Relaxed structures from a DFT study of these cases:
- N on O's site near the interface of amorphous HfO2 on amorphous InGaZn4O7
- N on O's site with added H near the interface of amorphous HfO2 on amorphous InGaZn4O7

They can include metastable forms and reference structures, such as a clean host or a free molecule. Learned potentials proposed many of the starting structures, and made any amorphous part.

A periodic cell (Ga11HHf40In11NO156Zn44, charge +1, net moment 1 μB), relaxed in r2SCAN:
264
Lattice="11 0 0 0 11 0 0 0 26.5684" pbc="T T T"
O 4.41 8.636 0.08
O 2.968 6.487 0.618
O 10.967 7.145 0.592
In 1.467 2.58 0.815
O 6.791 8.99 0.883
O 9.724 9.514 0.935
Zn 0.134 10.835 1.019
Zn 7.345 7.133 1.113
O 6.179 5.573 1.317
Zn 2.84 8.397 1.323
Zn 5.894 1.835 1.419
O 1.86 10.001 1.389
O 5.19 0.011 1.489
O 1.313 4.533 1.472
In 7.984 10.547 1.57
Zn 4.405 6.006 1.92
O 10.847 1.614 2
Zn 3.33 0.089 2.067
Zn 10.198 7.961 2.23
O 7.776 1.479 2.302
O 2.627 1.88 2.425
Zn 5.537 9.199 2.443
O 5.381 3.278 2.586
O 8.891 4.147 2.689
Zn 6.918 4.386 2.689
Ga 9.288 2.38 2.76
O 8.433 7.281 2.8
O 4.241 7.847 2.767
Zn 1.461 5.215 3.226
O 3.439 5.482 3.626
O 7.045 9.975 3.556
Zn 0.987 1.826 3.665
In 3.703 3.237 3.711
O 0.11 6.514 3.744
O 3.996 10.564 3.925
O 10.287 9.148 4.007
In 9.028 5.723 4.127
Zn 5.774 0.256 4.348
O 1.687 3.518 4.397
Ga 3.71 7.172 4.449
Zn 8.181 8.68 4.412
O 9.931 1.868 4.498
O 7.06 4.907 4.62
O 2.217 8.342 4.664
Zn 10.124 10.942 4.701
Ga 0.433 7.935 4.888
O 1.301 0.327 5.038
O 4.982 2.085 5.023
Ga 2.76 10.07 5.127
Zn 6.308 3.396 5.461
O 8.236 7.225 5.696
O 5.026 7.431 5.681
Zn 0.937 4.559 5.886
O 9.961 4.932 5.887
Zn 9.482 3.034 6.074
Zn 6.485 6.181 6.057
O 8.797 10.47 6.056
O 5.976 10.873 6.349
O 2.176 5.873 6.472
Ga 1.144 1.299 6.633
Zn 4.625 1.296 6.742
O 7.704 2.448 6.742
O 0.047 7.943 6.699
Zn 5.338 9.019 6.75
O 3.403 9.747 6.849
Ga 7.602 0.548 6.95
O 0.346 2.913 6.939
O 5.378 4.571 6.904
In 9.416 6.543 7.329
O 2.813 1.275 7.434
Zn 9.877 9.573 7.372
Zn 3.677 5.208 7.463
N 0.081 0.132 7.719
H 0.98 9.122 7.93
O 7.697 5.484 8.045
Zn 1.578 6.994 7.957
O 6.292 8.307 8.34
In 6.595 3.644 8.422
Ga 2.793 10.546 8.442
O 5.24 2.008 8.477
Zn 0.674 3.864 8.691
O 10.915 5.717 8.691
O 7.708 0.252 8.755
O 9.332 8.388 8.819
O 1.456 9.112 8.782
O 2.613 4.129 8.937
O 3.364 6.871 8.939
Zn 3.332 2.362 9.222
Zn 4.587 8.296 9.445
Ga 0.242 0.925 9.451
In 6.765 6.451 9.628
O 4.221 10.221 9.617
Zn 5.721 0.612 9.698
O 2.054 0.722 9.833
O 10.714 2.613 9.813
In 7.604 9.346 9.85
O 5.381 4.88 10.037
Zn 8.292 1.343 10.443
O 7.396 3.111 10.404
Ga 10.34 5.935 10.45
In 10.84 9.005 10.435
In 3.345 5.453 10.511
O 10.102 10.954 10.483
O 8.495 6.133 10.861
O 6.038 7.986 10.858
O 4.122 2.062 11.023
O 0.575 7.173 10.994
O 6.893 0.014 11.125
Zn 5.62 3.332 11.389
O 8.894 8.912 11.541
Zn 8.457 4.269 11.627
In 3.324 10.957 11.553
O 10.466 4.563 11.685
Zn 10.786 2.623 11.785
O 1.568 9.755 11.873
O 2.301 4.557 12.102
O 3.733 6.872 12.118
Zn 2.084 7.928 12.162
O 9.077 1.643 12.326
Zn 9.348 10.676 12.333
Zn 2.78 2.632 12.416
Zn 8.323 7.383 12.565
Ga 5.171 7.945 12.619
O 4.726 9.737 12.586
O 1.037 1.792 12.96
Zn 6.372 10.801 12.991
Zn 0.572 5.419 13.1
O 5.144 4.007 13.164
O 3.734 0.939 13.448
O 6.578 7.023 13.413
O 8.183 4.12 13.54
Zn 3.483 5.098 13.644
Zn 1.037 10.856 13.7
O 6.551 1.635 13.81
O 1.398 7.096 13.757
Ga 8.281 2.298 13.918
O 9.584 6.646 13.858
O 10.219 9.957 13.893
Zn 6.481 5.088 13.971
O 7.195 9.596 14.293
O 2.953 3.187 14.404
Zn 10.76 8.106 14.355
O 10.923 4.234 14.611
Zn 4.084 10.261 14.616
Hf 4.811 2.241 14.705
O 4.55 8.198 14.699
O 2.193 9.702 14.837
Hf 1.136 2.669 14.995
O 9.354 1.521 15.2
Hf 9.276 5.243 15.324
O 3.108 5.746 15.447
Hf 2.599 7.704 15.403
Hf 8.774 10.303 15.418
Hf 6.538 7.845 15.544
O 1.01 0.83 15.6
O 7.269 5.885 15.604
O 4.763 0.676 16.019
O 5.099 3.768 16.047
O 8.498 8.325 16.119
O 8.188 3.73 16.194
O 0.676 7.906 16.151
O 7.548 0.461 16.547
O 10.291 9.963 16.659
O 1.828 3.303 16.806
Hf 1.347 10.257 16.877
O 5.395 6.581 17.01
O 5.9 9.107 17.02
Hf 3.376 4.636 17.146
O 9.813 5.996 17.088
O 2.945 8.783 17.144
Hf 8.742 2.067 17.239
Hf 6.611 4.721 17.375
Hf 10.159 7.982 17.502
Hf 5.852 0.076 17.673
O 1.958 0.684 18.096
O 10.247 3.498 18.063
Hf 4.486 7.931 18.188
O 10.171 1.01 18.296
O 7.259 2.888 18.335
O 2.976 6.249 18.323
Hf 0.911 2.291 18.516
O 4.896 4.291 18.5
O 7.701 5.833 18.727
O 0.447 9.31 18.65
O 8.795 8.668 18.922
O 7.499 0.308 19.01
O 4.723 9.894 18.971
O 5.101 1.507 19.205
O 2.32 3.817 19.196
Hf 9.585 5.114 19.173
O 0.213 6.733 19.229
Hf 9.347 10.615 19.588
O 5.636 7.42 19.829
Hf 4.194 3.248 20.089
Hf 1.821 5.676 20.081
Hf 7.215 2.015 20.324
Hf 7.672 7.681 20.277
O 8.653 3.652 20.391
Hf 1.113 8.839 20.433
O 0.628 2.009 20.514
O 2.734 7.565 20.637
O 2.416 10.35 20.633
Hf 4.379 10.996 20.568
O 8.985 1.143 20.849
O 10.944 4.669 20.757
O 8.977 6.398 20.937
O 5.901 3.441 21.106
O 10.874 10.369 21.055
O 3.353 1.699 21.187
O 3.544 4.976 21.209
O 8.351 9.527 21.286
O 6.178 0.539 21.437
Hf 10.014 2.762 21.576
Hf 4.702 7.382 21.674
Hf 1.593 0.784 21.873
O 4.749 9.447 21.87
O 6.736 7.967 22.148
O 10.963 7.968 22.058
O 1.399 5.921 22.328
Hf 10.205 5.905 22.472
O 7.853 2.552 22.67
O 5.731 5.893 22.656
Hf 6.645 10.023 22.677
O 1.687 3.168 22.886
Hf 9.937 9.882 22.884
O 10.83 1.152 22.968
Hf 6.528 4.08 22.977
O 1.534 9.725 23.036
Hf 2.896 4.607 23.134
O 10.297 3.953 23.227
O 8.277 5.497 23.444
O 3.584 7.381 23.366
Hf 1.545 7.692 23.473
O 8.305 10.897 23.549
O 4.607 3.48 23.616
O 2.402 0.964 23.795
O 8.868 8.274 23.793
Hf 7.132 7.092 24.101
O 5.728 0.627 24.247
Hf 0.504 2.483 24.498
O 10.965 6.734 24.514
O 6.098 8.916 24.477
Hf 7.761 1.517 24.632
O 2.454 5.71 24.809
O 10.748 9.733 24.818
Hf 4.069 1.889 24.858
Zn 9.125 4.165 24.917
O 7.17 3.586 24.973
Hf 1.834 10.437 25.037
O 9.535 2.121 25.133
O 5.621 6.131 25.257
O 2.123 8.412 25.304
Hf 3.934 7.17 25.433
O 2.384 2.968 25.524
Hf 9.857 8.117 25.676
O 3.667 0.048 25.791
O 10.981 4.13 25.763
O 8.202 7.009 25.924
O 0.825 0.933 26.05
Hf 5.58 10.209 26.025
O 7.305 0.405 26.301
Zn 5.912 4.419 26.266
O 5.078 2.646 26.395
Hf 1.094 5.686 26.382

A periodic cell (Ga11HHf40In11NO156Zn44, charge +1, net moment 1 μB), relaxed in r2SCAN:
264
Lattice="11 0 0 0 11 0 0 0 26.5684" pbc="T T T"
O 4.38 8.605 0.149
O 10.969 7.088 0.528
O 2.953 6.457 0.657
In 1.452 2.484 0.843
O 6.774 8.94 0.905
O 9.726 9.453 0.887
Zn 7.302 7.071 1.04
Zn 0.167 10.744 1.057
O 6.168 5.514 1.318
Zn 5.904 1.77 1.409
Zn 2.841 8.335 1.443
O 1.286 4.448 1.472
In 7.994 10.489 1.547
O 5.161 10.958 1.516
O 1.844 9.925 1.579
Zn 4.422 6.004 1.962
O 10.856 1.527 2.063
Zn 10.212 7.872 2.145
Zn 3.324 0.038 2.156
O 7.789 1.384 2.348
O 2.638 1.844 2.462
Zn 5.497 9.139 2.464
O 5.434 3.2 2.6
O 8.909 4.053 2.717
Zn 6.939 4.35 2.692
O 8.458 7.136 2.7
Ga 9.292 2.287 2.818
O 4.233 7.779 2.884
Zn 1.487 5.153 3.207
O 3.46 5.394 3.609
O 0.125 6.497 3.639
O 7.043 9.912 3.562
Zn 1.012 1.811 3.704
In 3.745 3.195 3.719
O 10.209 9.132 3.945
O 4.024 10.568 4.016
In 9.084 5.645 4.117
Zn 8.108 8.457 4.138
Zn 5.819 0.236 4.364
O 1.72 3.501 4.44
O 9.93 1.795 4.576
O 7.103 4.911 4.623
Ga 3.625 7.026 4.606
O 2.188 8.345 4.591
Zn 10.176 10.879 4.71
Ga 0.402 7.937 4.769
O 5.051 2.058 5.032
O 1.302 0.291 5.063
Ga 2.757 10.021 5.155
Zn 6.35 3.399 5.46
O 8.288 7.258 5.643
O 5.055 7.394 5.716
Zn 1.076 4.691 5.912
O 10.062 4.965 5.871
Zn 9.59 3.069 6.115
Zn 6.54 6.17 6.099
H 8.35 9.608 6.08
O 2.409 6.097 6.24
O 8.854 10.426 6.231
O 6.037 10.854 6.385
Ga 1.209 1.365 6.618
O 0.116 7.895 6.583
O 7.778 2.478 6.748
Zn 4.683 1.319 6.76
Zn 5.347 8.992 6.761
O 0.483 3.014 6.921
O 5.348 4.517 6.87
O 3.297 9.502 6.896
Ga 7.598 0.629 7.052
In 9.462 6.587 7.327
O 2.874 1.158 7.4
Zn 3.715 5.315 7.478
Zn 2.036 7.697 7.525
Zn 10.453 9.502 7.553
N 0.081 0.307 7.707
O 7.612 5.585 7.946
In 6.569 3.709 8.43
O 6.363 8.396 8.354
O 5.27 2.024 8.486
Ga 2.698 10.511 8.476
Zn 0.653 3.9 8.722
O 10.677 5.568 8.722
O 7.761 0.336 8.818
O 3.461 6.967 8.84
O 9.404 8.386 8.78
O 1.355 9.218 8.755
O 2.622 4.178 8.871
Zn 3.335 2.396 9.209
Ga 0.244 0.966 9.48
Zn 4.657 8.386 9.475
In 6.768 6.51 9.618
O 4.191 10.271 9.614
Zn 5.682 0.662 9.782
O 10.684 2.642 9.837
In 7.713 9.399 9.823
O 2.064 0.823 9.853
O 5.347 4.949 10
O 7.37 3.183 10.408
In 3.281 5.551 10.44
In 10.948 8.99 10.42
Zn 8.27 1.418 10.47
Ga 10.302 5.943 10.457
O 10.14 10.926 10.474
O 8.453 6.156 10.878
O 6.065 8.035 10.871
O 4.152 2.096 11.009
O 0.596 7.124 11.021
O 6.905 0.025 11.135
Zn 5.589 3.429 11.371
O 8.939 8.902 11.522
In 3.304 10.989 11.551
Zn 8.43 4.311 11.657
O 10.429 4.591 11.728
Zn 10.777 2.664 11.8
O 1.574 9.779 11.907
O 2.308 4.589 12.053
O 3.73 6.907 12.082
Zn 2.088 7.952 12.187
O 9.075 1.656 12.317
Zn 9.381 10.68 12.292
Zn 2.778 2.671 12.39
Zn 8.307 7.412 12.565
Ga 5.172 7.97 12.604
O 4.706 9.761 12.59
O 1.036 1.827 12.96
Zn 6.366 10.809 12.983
Zn 0.552 5.463 13.091
O 5.137 4.039 13.164
O 3.71 0.969 13.438
O 6.559 7.036 13.42
O 8.173 4.135 13.569
Zn 3.472 5.133 13.609
Zn 1.029 10.886 13.708
O 6.538 1.645 13.804
O 1.391 7.12 13.773
Ga 8.266 2.308 13.902
O 9.564 6.672 13.877
O 10.208 9.983 13.885
Zn 6.471 5.103 13.994
Zn 10.748 8.134 14.348
O 7.17 9.597 14.284
O 2.948 3.224 14.389
O 10.922 4.269 14.629
Zn 4.071 10.278 14.609
Hf 4.8 2.257 14.689
O 4.524 8.213 14.702
O 2.181 9.726 14.86
Hf 1.136 2.702 14.985
O 9.326 1.534 15.192
Hf 9.275 5.268 15.345
O 3.106 5.765 15.43
Hf 2.583 7.722 15.422
Hf 8.746 10.33 15.388
Hf 6.513 7.853 15.537
O 0.991 0.862 15.598
O 7.264 5.903 15.62
O 4.749 0.691 16.008
O 5.102 3.781 16.034
O 8.474 8.347 16.114
O 8.191 3.757 16.22
O 0.652 7.936 16.156
O 7.526 0.474 16.537
O 10.258 9.996 16.627
O 1.83 3.323 16.806
Hf 1.317 10.282 16.871
O 5.369 6.577 17.01
O 5.872 9.111 17.009
Hf 3.38 4.649 17.122
O 9.812 6.023 17.124
Hf 8.727 2.072 17.232
O 2.91 8.79 17.175
Hf 6.598 4.719 17.38
Hf 10.111 8.025 17.477
Hf 5.837 0.078 17.664
O 1.947 0.704 18.084
O 10.24 3.513 18.065
Hf 4.466 7.928 18.192
O 10.154 1.027 18.292
O 7.238 2.873 18.333
O 2.963 6.241 18.313
Hf 0.902 2.308 18.513
O 4.879 4.274 18.496
O 0.35 9.38 18.642
O 7.678 5.82 18.74
O 8.752 8.664 18.916
O 7.489 0.294 18.999
O 4.727 9.882 18.968
O 5.083 1.491 19.204
O 2.306 3.804 19.217
Hf 9.559 5.11 19.186
O 0.261 6.825 19.303
Hf 9.351 10.605 19.563
O 5.622 7.411 19.83
Hf 4.178 3.228 20.083
Hf 1.827 5.67 20.085
Hf 7.197 1.984 20.317
Hf 7.651 7.68 20.287
O 8.636 3.634 20.387
Hf 1.065 8.774 20.382
O 0.619 1.994 20.514
O 2.737 7.564 20.625
O 2.385 10.312 20.565
Hf 4.345 10.968 20.558
O 10.935 4.665 20.739
O 8.972 1.115 20.846
O 8.967 6.397 20.937
O 10.863 10.338 21.049
O 5.885 3.409 21.108
O 3.323 1.669 21.183
O 3.568 4.999 21.189
O 8.333 9.509 21.284
O 6.152 0.509 21.43
Hf 10.002 2.734 21.566
Hf 4.677 7.36 21.667
Hf 1.571 0.719 21.836
O 4.695 9.43 21.886
O 10.945 7.971 22.056
O 6.696 7.968 22.155
O 1.397 5.924 22.31
Hf 10.206 5.883 22.466
O 7.839 2.514 22.673
O 5.728 5.869 22.657
Hf 6.577 10.021 22.707
Hf 9.869 9.854 22.838
O 10.826 1.137 22.947
O 1.719 3.236 22.948
Hf 6.529 4.05 22.971
O 1.619 9.71 22.996
Hf 2.944 4.66 23.132
O 10.29 3.925 23.207
O 8.261 5.463 23.433
O 3.561 7.278 23.364
Hf 1.533 7.696 23.45
O 4.61 3.463 23.632
O 8.264 10.862 23.565
O 2.35 0.983 23.784
O 8.829 8.24 23.77
Hf 7.095 7.055 24.08
O 5.703 0.576 24.239
Hf 0.52 2.459 24.482
O 10.958 6.698 24.466
O 6.035 8.868 24.506
Hf 7.747 1.495 24.642
O 10.762 9.662 24.736
Hf 4.043 1.87 24.853
Zn 9.119 4.13 24.898
O 2.464 5.659 24.855
O 7.164 3.559 24.974
Hf 1.82 10.416 24.985
O 9.531 2.075 25.111
O 5.594 6.108 25.271
O 2.135 8.403 25.28
Hf 3.904 7.155 25.468
O 2.371 2.901 25.584
Hf 9.852 8.067 25.619
O 10.962 4.089 25.742
O 3.639 0.008 25.772
O 8.194 6.964 25.889
Hf 5.539 10.172 26.047
O 0.804 0.853 26.069
O 7.26 0.388 26.322
Zn 5.882 4.378 26.257
O 5.078 2.59 26.389
Hf 1.098 5.606 26.391

A periodic cell (Ga11HHf40In11NO156Zn44, charge +1, net moment 1 μB), relaxed in r2SCAN:
264
Lattice="11 0 0 0 11 0 0 0 26.5684" pbc="T T T"
O 4.39 8.607 0.142
O 10.954 7.105 0.548
O 2.956 6.469 0.662
In 1.508 2.495 0.842
O 6.776 8.961 0.931
O 9.738 9.489 0.875
Zn 7.345 7.105 1.118
Zn 0.192 10.765 1.061
O 6.192 5.532 1.322
Zn 5.925 1.789 1.425
O 1.3 4.457 1.474
Zn 2.871 8.359 1.454
O 5.189 10.978 1.512
O 1.875 9.951 1.58
In 8.005 10.505 1.571
O 10.894 1.565 2.023
Zn 4.443 6.019 1.958
Zn 3.363 0.054 2.169
Zn 10.189 7.924 2.172
O 7.835 1.435 2.297
O 2.676 1.859 2.471
Zn 5.543 9.163 2.532
O 5.462 3.204 2.632
O 8.936 4.119 2.676
Zn 6.964 4.361 2.692
Ga 9.333 2.353 2.76
O 8.45 7.249 2.787
O 4.261 7.791 2.881
Zn 1.509 5.166 3.209
O 3.487 5.405 3.609
O 7.081 9.96 3.589
Zn 1.022 1.839 3.694
In 3.775 3.2 3.749
O 0.151 6.502 3.652
O 10.285 9.174 3.924
O 4.1 10.535 4.011
In 9.085 5.702 4.114
Zn 5.877 0.24 4.437
O 1.756 3.514 4.445
Zn 8.233 8.672 4.427
O 9.988 1.873 4.511
O 7.136 4.864 4.635
Ga 3.652 7.036 4.594
O 2.225 8.349 4.605
Zn 10.154 10.944 4.71
Ga 0.434 7.954 4.762
O 1.377 0.321 5.034
O 5.068 2.027 5.068
Ga 2.8 10.032 5.137
Zn 6.395 3.347 5.457
O 8.293 7.197 5.666
O 5.065 7.379 5.73
Zn 1.071 4.686 5.896
O 10.075 4.952 5.866
Zn 9.591 3.059 6.088
Zn 6.547 6.142 6.07
O 8.906 10.422 6.101
O 2.399 6.092 6.249
O 6.102 10.848 6.488
Ga 1.262 1.337 6.6
O 0.107 7.912 6.573
Zn 5.39 8.994 6.736
Zn 4.751 1.28 6.813
O 7.81 2.429 6.791
O 0.491 2.966 6.913
O 5.36 4.498 6.86
O 3.347 9.539 6.881
Ga 7.774 0.52 7.046
In 9.471 6.572 7.316
Zn 10.196 9.544 7.336
O 2.917 1.182 7.448
Zn 3.735 5.327 7.459
Zn 1.999 7.688 7.504
N 0.185 0.21 7.7
O 7.628 5.555 7.976
In 6.61 3.683 8.385
O 6.323 8.353 8.366
O 5.33 2.006 8.53
Ga 2.724 10.487 8.46
Zn 0.663 3.913 8.669
O 10.67 5.561 8.723
O 3.443 6.942 8.825
O 9.388 8.399 8.757
O 1.454 9.162 8.791
O 8.16 0.27 8.857
O 2.616 4.179 8.856
Zn 3.347 2.42 9.179
Ga 0.364 1.024 9.392
Zn 4.609 8.349 9.476
In 6.736 6.471 9.619
H 9.451 10.963 9.643
O 4.159 10.23 9.664
O 10.739 2.641 9.822
In 7.59 9.348 9.805
O 2.109 0.815 9.893
Zn 5.441 0.745 9.967
O 5.293 4.96 9.993
In 10.947 8.883 10.268
O 10.197 10.908 10.342
O 7.336 3.263 10.431
In 3.228 5.554 10.429
Zn 8.03 1.484 10.52
Ga 10.276 5.89 10.457
O 8.44 6.177 10.888
O 6.035 8.005 10.882
O 4.17 2.108 10.994
O 0.576 7.065 11.02
O 6.814 0.007 11.078
Zn 5.535 3.511 11.365
O 8.922 8.933 11.457
In 3.198 10.903 11.591
Zn 8.395 4.358 11.697
O 10.392 4.551 11.738
Zn 10.744 2.631 11.775
O 1.451 9.741 11.892
O 2.287 4.556 12.047
O 3.678 6.904 12.08
Zn 2.02 7.931 12.195
O 9.035 1.577 12.268
Zn 9.353 10.633 12.279
Zn 2.752 2.63 12.376
Zn 8.288 7.449 12.556
Ga 5.133 7.939 12.619
O 4.668 9.734 12.598
O 0.995 1.794 12.946
Zn 6.319 10.787 12.975
Zn 0.546 5.423 13.082
O 5.111 4.042 13.178
O 3.679 0.952 13.408
O 6.544 7.021 13.417
O 8.148 4.092 13.58
Zn 3.435 5.112 13.612
Zn 0.972 10.862 13.733
O 6.51 1.624 13.766
O 1.364 7.08 13.784
Ga 8.246 2.263 13.884
O 9.523 6.661 13.866
O 10.171 9.949 13.878
Zn 6.452 5.09 14.008
O 7.171 9.582 14.247
O 2.92 3.194 14.373
Zn 10.725 8.101 14.36
O 10.904 4.25 14.62
Zn 4.048 10.262 14.624
Hf 4.776 2.249 14.677
O 4.508 8.187 14.698
O 2.162 9.696 14.838
Hf 1.112 2.68 14.983
O 9.317 1.511 15.169
Hf 9.259 5.25 15.34
O 3.088 5.741 15.435
Hf 2.567 7.698 15.429
Hf 8.725 10.305 15.395
Hf 6.495 7.834 15.542
O 0.977 0.835 15.587
O 7.249 5.885 15.62
O 4.73 0.676 15.987
O 5.08 3.754 16.031
O 8.451 8.334 16.117
O 8.183 3.74 16.219
O 0.64 7.922 16.16
O 7.504 0.473 16.518
O 10.247 9.976 16.626
O 1.811 3.301 16.793
Hf 1.306 10.265 16.877
O 5.367 6.581 17.008
O 5.855 9.115 16.995
Hf 3.36 4.631 17.136
O 9.801 6.011 17.108
Hf 8.713 2.06 17.235
O 2.905 8.789 17.165
Hf 6.592 4.709 17.386
Hf 10.105 8.007 17.491
Hf 5.824 0.081 17.662
O 1.933 0.695 18.075
O 10.231 3.504 18.061
Hf 4.459 7.925 18.197
O 10.149 1.016 18.284
O 7.231 2.869 18.334
O 2.955 6.243 18.302
Hf 0.889 2.301 18.515
O 4.872 4.274 18.494
O 0.352 9.365 18.646
O 7.674 5.805 18.729
O 8.743 8.662 18.915
O 7.488 0.301 18.983
O 4.722 9.882 18.966
O 5.074 1.491 19.195
O 2.303 3.812 19.191
Hf 9.557 5.106 19.185
O 0.235 6.803 19.277
Hf 9.342 10.602 19.57
O 5.622 7.416 19.831
Hf 4.173 3.234 20.09
Hf 1.813 5.67 20.087
Hf 7.195 1.989 20.323
Hf 7.648 7.69 20.304
O 8.638 3.634 20.382
Hf 1.071 8.791 20.396
O 0.616 1.999 20.512
O 2.733 7.564 20.611
O 2.384 10.324 20.563
Hf 4.346 10.974 20.558
O 10.934 4.665 20.739
O 8.97 1.119 20.842
O 8.959 6.394 20.938
O 5.883 3.416 21.105
O 10.861 10.348 21.05
O 3.323 1.676 21.175
O 3.547 4.986 21.19
O 8.332 9.513 21.279
O 6.152 0.515 21.426
Hf 9.997 2.74 21.574
Hf 4.677 7.37 21.674
Hf 1.573 0.731 21.844
O 4.694 9.44 21.887
O 10.942 7.975 22.053
O 6.694 7.98 22.165
O 1.39 5.93 22.312
Hf 10.196 5.893 22.477
O 5.729 5.875 22.642
O 7.842 2.529 22.663
Hf 6.576 10.033 22.719
Hf 9.877 9.861 22.85
O 1.708 3.232 22.943
O 10.831 1.145 22.953
Hf 6.528 4.062 22.975
O 1.616 9.711 22.987
Hf 2.93 4.658 23.143
O 10.284 3.938 23.208
O 8.26 5.48 23.446
O 3.555 7.282 23.362
Hf 1.524 7.698 23.463
O 4.609 3.472 23.628
O 8.271 10.88 23.552
O 2.382 0.981 23.771
O 8.828 8.258 23.78
Hf 7.098 7.072 24.103
O 5.716 0.59 24.235
Hf 0.522 2.467 24.496
O 10.946 6.714 24.473
O 6.041 8.883 24.508
Hf 7.752 1.498 24.652
O 10.774 9.669 24.734
Hf 4.066 1.875 24.858
Zn 9.123 4.139 24.905
O 2.446 5.674 24.857
O 7.169 3.565 24.972
Hf 1.839 10.427 24.981
O 9.537 2.088 25.114
O 5.589 6.107 25.261
O 2.141 8.413 25.282
Hf 3.902 7.158 25.472
O 2.388 2.914 25.569
Hf 9.847 8.091 25.642
O 10.97 4.106 25.739
O 3.653 0.018 25.776
O 8.182 7 25.915
O 0.826 0.866 26.053
Hf 5.553 10.175 26.072
O 7.287 0.377 26.31
Zn 5.904 4.395 26.268
O 5.093 2.604 26.397
Hf 1.09 5.627 26.41
